Relaxed structures: I4/mcm W2B(001) on P63/mcm Zr5Al3C(10-10)

3 cells of W2B(001) on 2 of Zr5Al3C(10-10), with [010] along [0001]; the film is strained by +1.4% and −0.2% in the plane and −0.3% along its normal. The learned potential PET-MAD placed the film on the substrate, for up to three pairs of terminations. DFT then relaxed up to 6 Å on each side of the interface, with the rest of the substrate held and the rest of the film rigid, and the same atoms of each slab alone.

The interface (24 Al, 30 B, 8 C, 60 W and 40 Zr atoms), relaxed in r2SCAN+rVV10:
162
Lattice="5.6168 0 0 0 16.5938 0 0 0 38.4" pbc="T T F"
Al 1.403 2.499 6.785
Al 4.21 5.797 6.79
Al 1.403 10.796 6.785
Al 4.21 14.094 6.79
Zr 0.007 -0.001 7.287
Zr 2.806 0.001 7.283
Zr 0.007 8.296 7.287
Zr 2.806 8.298 7.283
Zr 4.216 3.215 8.107
Zr 1.41 5.079 8.107
Zr 4.216 11.512 8.107
Zr 1.41 13.376 8.107
Al 4.211 0.798 9.647
Al 4.211 9.095 9.647
Zr 1.406 2.278 9.656
C 0.001 4.146 9.689
C 2.81 4.147 9.687
Zr 4.217 6.014 9.657
Al 1.407 7.496 9.65
Zr 1.406 10.575 9.656
C 0.001 12.443 9.689
C 2.81 12.444 9.687
Zr 4.217 14.31 9.657
Al 1.407 15.793 9.65
Zr 4.214 3.213 11.28
Zr 1.407 5.08 11.281
Zr 4.214 11.51 11.28
Zr 1.407 13.377 11.281
Zr 0 0 12.049
Zr 2.808 0 12.049
Zr 0 8.297 12.049
Zr 2.808 8.297 12.049
Al 1.404 2.486 12.533
Al 4.213 5.811 12.533
Al 1.404 10.783 12.533
Al 4.213 14.107 12.533
Al 4.213 1.662 13.96
Al 1.404 6.635 13.96
Al 4.213 9.959 13.96
Al 1.404 14.932 13.96
Zr 0 4.148 14.444
Zr 2.808 4.148 14.444
Zr 0 12.445 14.444
Zr 2.808 12.445 14.444
Zr 4.158 7.382 15.235
Zr 1.35 9.214 15.235
Zr 1.407 0.932 15.278
Zr 4.216 15.663 15.278
Zr 4.222 1.846 16.789
Al 4.123 4.976 16.822
Zr 1.328 6.445 16.825
Zr 4.137 10.15 16.821
Al 1.315 11.62 16.824
Zr 1.413 14.75 16.79
C 2.799 0.018 16.909
Al 1.585 3.356 16.855
C 2.717 8.288 16.86
C 5.526 8.306 16.86
Al 4.395 13.239 16.854
C 5.608 16.577 16.909
Zr 4.113 7.371 18.479
Zr 1.304 9.224 18.48
Zr 1.3 0.976 18.564
Zr 4.109 15.618 18.563
Zr 0.144 4.207 19.11
Zr 2.957 12.394 19.11
Zr 3.008 4.413 19.433
Zr 0.202 12.183 19.439
Al 4.082 1.802 19.515
Al 1.274 14.794 19.518
Al 3.822 9.841 19.731
Al 1.007 6.762 19.755
W 2.683 7.907 21.419
W 5.472 8.71 21.424
W 2.334 2.276 21.512
W 4.557 5.99 21.494
W 1.76 10.589 21.489
W 5.143 14.31 21.514
W 4.735 0.363 21.565
W 5.237 3.084 21.567
W 2.432 13.51 21.567
W 1.901 16.229 21.577
W 1.542 5.027 21.671
W 4.345 11.554 21.67
B 3.5 4.153 22.543
B 0.691 12.433 22.53
B 0.787 6.953 22.622
B 3.59 9.645 22.683
B 0.727 1.375 22.882
B 3.535 15.222 22.87
W 4.551 7.854 23.839
W 1.731 8.723 23.838
W 2.619 0.455 23.929
W 4.443 2.361 23.901
W 1.707 3.242 23.906
W 5.358 5.089 23.875
W 2.617 5.994 23.863
W 5.435 10.606 23.865
W 2.544 11.51 23.877
W 4.516 13.35 23.905
W 1.635 14.234 23.898
W 5.424 16.137 23.928
B 0.727 1.398 25.036
B 3.552 9.676 25.033
B 3.537 15.193 25.038
B 3.531 4.163 25.142
B 0.744 6.914 25.066
B 0.722 12.435 25.147
W 1.683 5.094 26.248
W 2.586 7.856 26.244
W 5.39 8.742 26.245
W 4.49 11.493 26.247
W 4.495 0.45 26.259
W 2.573 2.307 26.276
W 5.401 3.21 26.264
W 4.497 5.994 26.259
W 1.691 10.595 26.256
W 2.592 13.383 26.263
W 5.38 14.286 26.277
W 1.686 16.142 26.258
B 0.733 1.382 27.408
B 3.541 4.147 27.411
B 0.733 6.914 27.408
B 3.541 9.679 27.411
B 0.733 12.445 27.408
B 3.541 15.21 27.411
W 2.575 0.437 28.63
W 4.504 2.326 28.631
W 1.696 3.204 28.63
W 5.384 5.094 28.633
W 2.575 5.968 28.63
W 4.504 7.857 28.631
W 1.696 8.736 28.63
W 5.384 10.626 28.633
W 2.575 11.499 28.63
W 4.504 13.389 28.631
W 1.696 14.267 28.63
W 5.384 16.157 28.633
B 0.732 1.381 29.766
B 3.541 4.146 29.767
B 0.732 6.913 29.766
B 3.541 9.677 29.767
B 0.732 12.444 29.766
B 3.541 15.208 29.767
W 4.513 0.431 30.979
W 2.572 2.333 30.976
W 5.378 3.199 30.977
W 1.702 5.098 30.976
W 4.513 5.962 30.979
W 2.572 7.864 30.976
W 5.378 8.73 30.977
W 1.702 10.629 30.976
W 4.513 11.494 30.979
W 2.572 13.395 30.976
W 5.378 14.261 30.977
W 1.702 16.16 30.976
B 0.732 1.383 31.678
B 3.541 4.147 31.682
B 0.732 6.914 31.678
B 3.541 9.678 31.682
B 0.732 12.446 31.678
B 3.541 15.209 31.682

The strained slab of I4/mcm W2B(001) alone (30 B and 60 W atoms), relaxed in r2SCAN+rVV10:
90
Lattice="5.6168 0 0 0 16.5938 0 0 0 24" pbc="T T F"
W 4.407 0.34 6.957
W 2.658 2.433 6.958
W 5.295 3.28 6.956
W 1.769 5.024 6.957
W 4.407 5.871 6.957
W 2.658 7.964 6.958
W 5.295 8.812 6.956
W 1.769 10.555 6.957
W 4.407 11.402 6.957
W 2.658 13.496 6.958
W 5.296 14.343 6.956
W 1.769 16.086 6.957
B 0.724 1.386 7.776
B 0.724 6.918 7.776
B 0.724 12.449 7.776
B 3.532 4.152 8.227
B 3.532 9.683 8.227
B 3.532 15.214 8.227
W 2.526 0.476 9.244
W 4.539 2.297 9.244
W 1.656 3.164 9.242
W 5.409 5.14 9.241
W 2.526 6.007 9.244
W 4.539 7.828 9.244
W 1.656 8.695 9.242
W 5.409 10.671 9.241
W 2.526 11.538 9.244
W 4.539 13.359 9.244
W 1.656 14.226 9.241
W 5.409 16.203 9.241
B 3.532 4.152 10.346
B 3.532 9.683 10.346
B 3.532 15.214 10.346
B 0.724 1.386 10.541
B 0.724 6.918 10.542
B 0.724 12.449 10.542
W 4.474 0.436 11.623
W 2.592 2.336 11.623
W 5.371 3.236 11.624
W 1.694 5.068 11.624
W 4.474 5.967 11.623
W 2.592 7.867 11.623
W 5.371 8.767 11.624
W 1.694 10.599 11.624
W 4.474 11.498 11.623
W 2.592 13.399 11.623
W 5.371 14.298 11.624
W 1.694 16.131 11.624
B 0.725 1.386 12.77
B 3.533 4.152 12.773
B 0.725 6.918 12.77
B 3.533 9.683 12.773
B 0.725 12.449 12.77
B 3.533 15.214 12.773
W 2.567 0.441 13.992
W 4.496 2.33 13.993
W 1.688 3.208 13.993
W 5.376 5.098 13.995
W 2.567 5.972 13.992
W 4.496 7.861 13.993
W 1.688 8.74 13.993
W 5.376 10.63 13.995
W 2.567 11.503 13.992
W 4.496 13.393 13.993
W 1.688 14.271 13.993
W 5.376 16.161 13.995
B 0.724 1.385 15.128
B 3.533 4.15 15.129
B 0.724 6.917 15.128
B 3.533 9.681 15.129
B 0.724 12.448 15.128
B 3.533 15.212 15.129
W 4.505 0.435 16.341
W 2.564 2.337 16.338
W 5.37 3.203 16.34
W 1.694 5.101 16.338
W 4.505 5.966 16.341
W 2.564 7.868 16.338
W 5.37 8.734 16.34
W 1.694 10.633 16.338
W 4.505 11.498 16.341
W 2.564 13.399 16.338
W 5.37 14.265 16.34
W 1.694 16.164 16.338
B 0.724 1.387 17.041
B 3.533 4.151 17.044
B 0.724 6.918 17.041
B 3.533 9.682 17.044
B 0.724 12.45 17.041
B 3.533 15.213 17.044

The interface (24 Al, 30 B, 8 C, 60 W and 40 Zr atoms), relaxed in r2SCAN+rVV10:
162
Lattice="5.6168 0 0 0 16.5938 0 0 0 38.4" pbc="T T F"
Al 1.403 2.499 6.708
Al 4.21 5.797 6.714
Al 1.403 10.796 6.708
Al 4.21 14.094 6.714
Zr 0.007 -0.001 7.21
Zr 2.806 0.001 7.206
Zr 0.007 8.296 7.21
Zr 2.806 8.298 7.206
Zr 4.216 3.215 8.03
Zr 1.41 5.079 8.03
Zr 4.216 11.512 8.03
Zr 1.41 13.376 8.03
Al 4.211 0.798 9.57
Zr 1.406 2.278 9.579
C 0.001 4.146 9.612
C 2.81 4.147 9.61
Zr 4.217 6.014 9.58
Al 1.407 7.496 9.574
Al 4.211 9.095 9.57
Zr 1.406 10.575 9.579
C 0.001 12.443 9.612
C 2.81 12.444 9.61
Zr 4.217 14.31 9.58
Al 1.407 15.793 9.574
Zr 4.214 3.213 11.204
Zr 1.407 5.08 11.204
Zr 4.214 11.51 11.204
Zr 1.407 13.377 11.204
Zr 0 0 11.973
Zr 2.808 0 11.973
Zr 0 8.297 11.973
Zr 2.808 8.297 11.973
Al 1.404 2.486 12.456
Al 4.213 5.811 12.456
Al 1.404 10.783 12.456
Al 4.213 14.107 12.456
Al 4.213 1.662 13.884
Al 1.404 6.635 13.884
Al 4.213 9.959 13.884
Al 1.404 14.932 13.884
Zr 0 4.148 14.368
Zr 2.808 4.148 14.368
Zr 0 12.445 14.368
Zr 2.808 12.445 14.368
Zr 1.408 0.902 15.142
Zr 4.179 7.396 15.2
Zr 1.387 9.216 15.197
Zr 4.218 15.681 15.153
C 0.012 0.006 16.75
Zr 4.164 1.844 16.749
Al 1.396 3.246 16.675
Al 4.084 5.032 16.697
Zr 1.312 6.431 16.734
Zr 4.225 10.153 16.74
Al 4.309 13.321 16.732
Zr 1.45 14.736 16.714
C 2.769 8.292 16.838
Al 1.452 11.627 16.756
C 2.821 16.59 16.808
C 5.569 8.292 16.862
Zr 1.335 0.886 18.42
Zr 1.418 9.249 18.435
Zr 4.365 15.729 18.441
Zr 4.055 7.322 18.526
Zr 5.404 3.903 18.87
Zr 2.622 4.103 19.071
Zr 3.055 12.493 19.107
Zr 0.236 12.631 19.157
Al 2.006 14.879 19.419
Al 1.188 6.447 19.507
Al 4.206 10.141 19.483
Al 3.667 1.654 19.738
B 0.411 15.412 20.654
B 0.75 4.485 20.832
B 0.469 9.913 20.75
W 4.194 14.396 21.443
W 5.237 0.683 21.512
W 1.59 2.55 21.477
W 1.553 8.125 21.533
W 2.319 10.887 21.477
W 2.394 16.434 21.474
W 4.422 3.461 21.586
W 2.551 5.483 21.599
W 5.207 6.21 21.616
W 4.292 8.771 21.602
W 5.034 11.684 21.596
W 1.445 13.573 21.615
B 0.497 9.896 22.633
B 0.492 15.43 22.581
B 3.385 1.621 22.692
B 0.676 4.394 22.655
B 3.283 12.662 22.809
B 3.353 7.153 22.938
W 1.514 0.671 23.882
W 5.233 2.547 23.903
W 2.421 3.432 23.889
W 4.368 5.287 23.945
W 1.497 6.185 23.936
W 5.229 8.098 23.946
W 2.34 9.003 23.917
W 4.288 10.82 23.91
W 1.434 11.71 23.912
W 5.176 13.64 23.887
W 2.354 14.538 23.887
W 4.325 16.372 23.86
B 3.353 7.149 25.034
B 3.324 12.679 25.03
B 3.361 1.606 25.074
B 0.539 15.45 25.129
B 0.566 4.363 25.159
B 0.533 9.916 25.191
W 5.196 0.683 26.278
W 1.5 2.542 26.281
W 4.311 3.45 26.278
W 2.395 5.312 26.281
W 5.196 6.214 26.278
W 1.5 8.073 26.281
W 4.311 8.982 26.278
W 2.395 10.843 26.281
W 5.196 11.745 26.278
W 1.5 13.605 26.281
W 4.311 14.513 26.278
W 2.395 16.374 26.281
B 3.352 1.613 27.444
B 0.544 4.379 27.406
B 3.352 7.145 27.444
B 0.544 9.91 27.406
B 3.352 12.676 27.444
B 0.544 15.441 27.406
W 1.509 0.664 28.656
W 5.194 2.566 28.66
W 2.38 3.435 28.659
W 4.321 5.324 28.66
W 1.509 6.195 28.656
W 5.194 8.098 28.66
W 2.38 8.966 28.659
W 4.321 10.855 28.66
W 1.509 11.726 28.656
W 5.194 13.629 28.66
W 2.38 14.497 28.659
W 4.321 16.387 28.66
B 3.353 1.611 29.824
B 0.539 4.38 29.842
B 3.353 7.142 29.824
B 0.539 9.911 29.842
B 3.353 12.674 29.824
B 0.539 15.442 29.842
W 5.173 0.644 30.979
W 1.53 2.586 30.972
W 4.348 3.399 30.985
W 2.355 5.357 30.978
W 5.173 6.175 30.979
W 1.53 8.117 30.972
W 4.348 8.93 30.985
W 2.355 10.889 30.978
W 5.173 11.706 30.979
W 1.53 13.649 30.972
W 4.348 14.462 30.985
W 2.355 16.42 30.978
B 0.539 4.379 31.733
B 0.539 9.91 31.733
B 0.539 15.441 31.733

The strained slab of I4/mcm W2B(001) alone (30 B and 60 W atoms), relaxed in r2SCAN+rVV10:
90
Lattice="5.6168 0 0 0 16.5938 0 0 0 24" pbc="T T F"
B 0.507 4.388 6.544
B 0.507 9.919 6.544
B 0.507 15.45 6.544
W 5.151 0.673 7.313
W 1.48 2.571 7.314
W 4.299 3.4 7.3
W 2.332 5.374 7.302
W 5.151 6.205 7.313
W 1.48 8.102 7.315
W 4.298 8.932 7.3
W 2.332 10.905 7.302
W 5.151 11.736 7.313
W 1.48 13.634 7.314
W 4.299 14.463 7.301
W 2.332 16.437 7.302
B 0.507 4.388 8.431
B 0.506 9.919 8.431
B 0.507 15.45 8.431
B 3.315 1.622 8.467
B 3.315 7.153 8.467
B 3.315 12.684 8.466
W 1.472 0.67 9.625
W 5.159 2.573 9.623
W 2.335 3.449 9.623
W 4.295 5.325 9.622
W 1.472 6.202 9.625
W 5.159 8.104 9.623
W 2.335 8.98 9.623
W 4.295 10.857 9.622
W 1.472 11.733 9.625
W 5.159 13.635 9.623
W 2.335 14.512 9.623
W 4.295 16.388 9.622
B 3.314 1.623 10.812
B 3.314 7.154 10.812
B 3.314 12.685 10.813
B 0.509 4.387 10.876
B 0.509 9.918 10.876
B 0.509 15.45 10.876
W 5.161 0.69 11.998
W 1.464 2.55 12.002
W 4.275 3.458 11.998
W 2.359 5.319 12.001
W 5.161 6.222 11.998
W 1.464 8.081 12.002
W 4.275 8.989 11.998
W 2.359 10.851 12.001
W 5.161 11.753 11.998
W 1.464 13.612 12.002
W 4.275 14.521 11.998
W 2.359 16.382 12.001
B 0.509 4.386 13.126
B 0.509 9.918 13.126
B 0.509 15.449 13.126
B 3.317 1.621 13.164
B 3.317 7.152 13.164
B 3.317 12.684 13.164
W 1.473 0.671 14.376
W 5.158 2.574 14.38
W 2.345 3.442 14.379
W 4.285 5.332 14.381
W 1.473 6.203 14.376
W 5.158 8.105 14.38
W 2.345 8.973 14.379
W 4.285 10.863 14.381
W 1.473 11.734 14.376
W 5.158 13.636 14.38
W 2.345 14.505 14.379
W 4.285 16.394 14.381
B 3.317 1.619 15.545
B 3.317 7.15 15.545
B 3.317 12.681 15.545
B 0.504 4.387 15.562
B 0.504 9.919 15.562
B 0.504 15.45 15.562
W 5.137 0.651 16.699
W 1.494 2.594 16.693
W 4.313 3.407 16.706
W 2.32 5.365 16.699
W 5.137 6.183 16.699
W 1.494 8.125 16.693
W 4.313 8.938 16.706
W 2.32 10.896 16.699
W 5.137 11.714 16.699
W 1.494 13.656 16.693
W 4.313 14.469 16.706
W 2.32 16.427 16.699
B 0.504 4.387 17.453
B 0.504 9.918 17.453
B 0.504 15.449 17.453

The interface (24 Al, 30 B, 8 C, 60 W and 40 Zr atoms), relaxed in r2SCAN+rVV10:
162
Lattice="5.6168 0 0 0 16.5938 0 0 0 38.4" pbc="T T F"
Al 1.403 2.499 7.046
Al 1.403 10.796 7.046
Al 4.21 5.797 7.051
Al 4.21 14.094 7.051
Zr 0.007 -0.001 7.548
Zr 2.806 0.001 7.544
Zr 0.007 8.296 7.548
Zr 2.806 8.298 7.544
Zr 4.216 3.215 8.368
Zr 1.41 5.079 8.368
Zr 4.216 11.512 8.368
Zr 1.41 13.376 8.368
Al 4.211 0.798 9.908
Zr 1.406 2.278 9.917
C 0.001 4.146 9.95
C 2.81 4.147 9.948
Zr 4.217 6.014 9.918
Al 1.407 7.496 9.911
Al 4.211 9.095 9.908
Zr 1.406 10.575 9.917
C 0.001 12.443 9.95
C 2.81 12.444 9.948
Zr 4.217 14.31 9.918
Al 1.407 15.793 9.911
Zr 4.214 3.213 11.541
Zr 1.407 5.08 11.542
Zr 4.214 11.51 11.541
Zr 1.407 13.377 11.542
Zr 0 0 12.31
Zr 2.808 0 12.31
Zr 0 8.297 12.31
Zr 2.808 8.297 12.31
Al 1.404 2.486 12.794
Al 4.213 5.811 12.794
Al 1.404 10.783 12.794
Al 4.213 14.107 12.794
Al 4.213 1.662 14.221
Al 1.404 6.635 14.221
Al 4.213 9.959 14.221
Al 1.404 14.932 14.221
Zr 0 4.148 14.705
Zr 2.808 4.148 14.705
Zr 0 12.445 14.705
Zr 2.808 12.445 14.705
Zr 4.194 7.392 15.547
Zr 1.398 9.207 15.546
Zr 1.386 0.905 15.556
Zr 4.207 15.684 15.555
Al 1.194 3.316 17.026
Al 3.998 4.981 17.026
Al 1.603 11.626 17.035
Al 4.408 13.265 17.034
Zr 4.126 1.849 17.144
Zr 1.319 6.446 17.137
C 2.784 8.303 17.13
Zr 4.263 10.152 17.135
Zr 1.458 14.742 17.142
C 5.593 16.588 17.138
C 2.788 0.001 17.209
C 5.595 8.296 17.199
Zr 1.25 0.888 18.904
Zr 4.069 7.415 18.887
Zr 1.463 9.183 18.891
Zr 4.283 15.702 18.909
Zr 0.633 12.118 19.533
Zr 3.441 12.766 19.534
Zr 2.044 3.827 19.553
Zr 4.851 4.479 19.551
Al 3.817 1.809 19.932
Al 1.016 6.493 19.926
Al 4.492 10.1 19.927
Al 1.691 14.789 19.933
B 2.752 0.002 20.931
B 5.561 8.296 20.86
B 5.428 13.875 21.046
B 0.063 2.718 21.053
B 2.871 5.58 21.091
B 2.621 11.015 21.084
W 1.829 1.797 22.025
W 4.654 6.531 22.024
W 0.839 10.065 22.02
W 3.664 14.798 22.022
W 4.636 0.903 22.135
W 3.763 3.683 22.073
W 0.944 4.613 22.07
W 1.806 7.414 22.137
W 3.687 9.18 22.132
W 4.546 11.982 22.063
W 1.728 12.912 22.065
W 0.856 15.695 22.128
B 2.805 5.53 23.127
B 2.684 11.064 23.125
B 5.607 2.777 23.191
B 5.498 13.82 23.183
B 2.744 -0.001 23.264
B 5.552 8.299 23.375
W 0.898 0.957 24.427
W 3.715 1.828 24.427
W 1.811 3.708 24.419
W 4.607 4.607 24.423
W 0.925 6.451 24.428
W 3.69 7.317 24.432
W 1.795 9.279 24.431
W 4.561 10.146 24.429
W 0.878 11.99 24.417
W 3.675 12.886 24.417
W 1.769 14.765 24.423
W 4.588 15.636 24.43
B 5.549 8.299 25.531
B 2.743 -0.001 25.624
B 5.555 2.779 25.594
B 5.543 13.816 25.595
B 2.749 5.52 25.674
B 2.738 11.076 25.672
W 4.594 0.932 26.794
W 1.779 1.835 26.791
W 3.699 3.694 26.794
W 0.893 4.602 26.791
W 4.594 6.464 26.794
W 1.779 7.366 26.791
W 3.699 9.225 26.794
W 0.893 10.134 26.791
W 4.594 11.995 26.794
W 1.779 12.897 26.791
W 3.699 14.757 26.794
W 0.893 15.665 26.791
B 2.743 0 27.876
B 2.743 5.531 27.876
B 2.743 11.062 27.876
B 5.551 2.765 28.046
B 5.551 8.296 28.046
B 5.551 13.828 28.046
W 0.936 0.916 29.169
W 3.679 1.786 29.17
W 1.805 3.748 29.174
W 4.547 4.615 29.167
W 0.936 6.447 29.169
W 3.679 7.317 29.17
W 1.805 9.279 29.174
W 4.547 10.146 29.167
W 0.936 11.978 29.169
W 3.679 12.848 29.17
W 1.805 14.81 29.174
W 4.547 15.677 29.167
B 5.549 2.765 30.189
B 5.549 8.296 30.189
B 5.549 13.827 30.189
B 2.738 0 30.628
B 2.738 5.531 30.628
B 2.738 11.062 30.628
W 4.672 1.053 31.455
W 1.667 1.888 31.459
W 3.807 3.646 31.451
W 0.816 4.468 31.462
W 4.672 6.584 31.455
W 1.667 7.419 31.459
W 3.807 9.177 31.451
W 0.816 9.999 31.462
W 4.672 12.116 31.455
W 1.667 12.951 31.459
W 3.807 14.708 31.451
W 0.816 15.53 31.462

The strained slab of I4/mcm W2B(001) alone (30 B and 60 W atoms), relaxed in r2SCAN+rVV10:
90
Lattice="5.6168 0 0 0 16.5938 0 0 0 24" pbc="T T F"
B 2.623 0.006 6.923
B 5.431 2.771 6.926
B 2.623 5.537 6.923
B 5.431 8.303 6.926
B 2.623 11.068 6.923
B 5.431 13.834 6.926
W 4.464 0.96 7.659
W 1.652 1.817 7.656
W 3.594 3.726 7.658
W 0.781 4.583 7.658
W 4.464 6.491 7.659
W 1.652 7.349 7.657
W 3.594 9.257 7.658
W 0.782 10.114 7.658
W 4.464 12.023 7.659
W 1.652 12.88 7.657
W 3.594 14.788 7.658
W 0.782 15.645 7.659
B 2.623 0.006 8.835
B 2.623 5.537 8.835
B 2.623 11.068 8.835
B 5.432 2.771 8.864
B 5.432 8.302 8.864
B 5.432 13.834 8.864
W 0.793 0.952 10.008
W 3.597 1.812 10.008
W 1.648 3.73 10.007
W 4.453 4.59 10.01
W 0.793 6.484 10.008
W 3.597 7.343 10.008
W 1.648 9.261 10.007
W 4.453 10.121 10.01
W 0.793 12.015 10.008
W 3.597 12.875 10.008
W 1.648 14.792 10.007
W 4.453 15.652 10.01
B 5.43 2.771 11.194
B 5.43 8.303 11.194
B 5.43 13.834 11.194
B 2.625 0.005 11.263
B 2.625 5.536 11.263
B 2.625 11.068 11.263
W 4.475 0.937 12.378
W 1.66 1.839 12.375
W 3.58 3.699 12.379
W 0.774 4.607 12.375
W 4.475 6.468 12.378
W 1.66 7.371 12.375
W 3.58 9.23 12.379
W 0.774 10.138 12.375
W 4.475 12 12.378
W 1.66 12.902 12.375
W 3.58 14.761 12.379
W 0.774 15.67 12.375
B 2.625 0.004 13.46
B 2.625 5.536 13.46
B 2.625 11.067 13.46
B 5.432 2.77 13.63
B 5.432 8.301 13.63
B 5.432 13.832 13.63
W 0.817 0.92 14.754
W 3.56 1.79 14.755
W 1.686 3.753 14.758
W 4.428 4.62 14.751
W 0.817 6.452 14.754
W 3.56 7.322 14.755
W 1.686 9.284 14.758
W 4.428 10.151 14.751
W 0.817 11.983 14.754
W 3.56 12.853 14.755
W 1.686 14.815 14.758
W 4.428 15.682 14.751
B 5.43 2.769 15.773
B 5.43 8.3 15.773
B 5.43 13.832 15.773
B 2.619 0.004 16.213
B 2.619 5.536 16.213
B 2.619 11.067 16.213
W 4.553 1.058 17.039
W 1.548 1.893 17.044
W 3.688 3.651 17.036
W 0.697 4.473 17.047
W 4.553 6.589 17.039
W 1.548 7.424 17.044
W 3.688 9.182 17.036
W 0.697 10.004 17.047
W 4.553 12.12 17.039
W 1.548 12.955 17.044
W 3.688 14.713 17.036
W 0.697 15.535 17.047
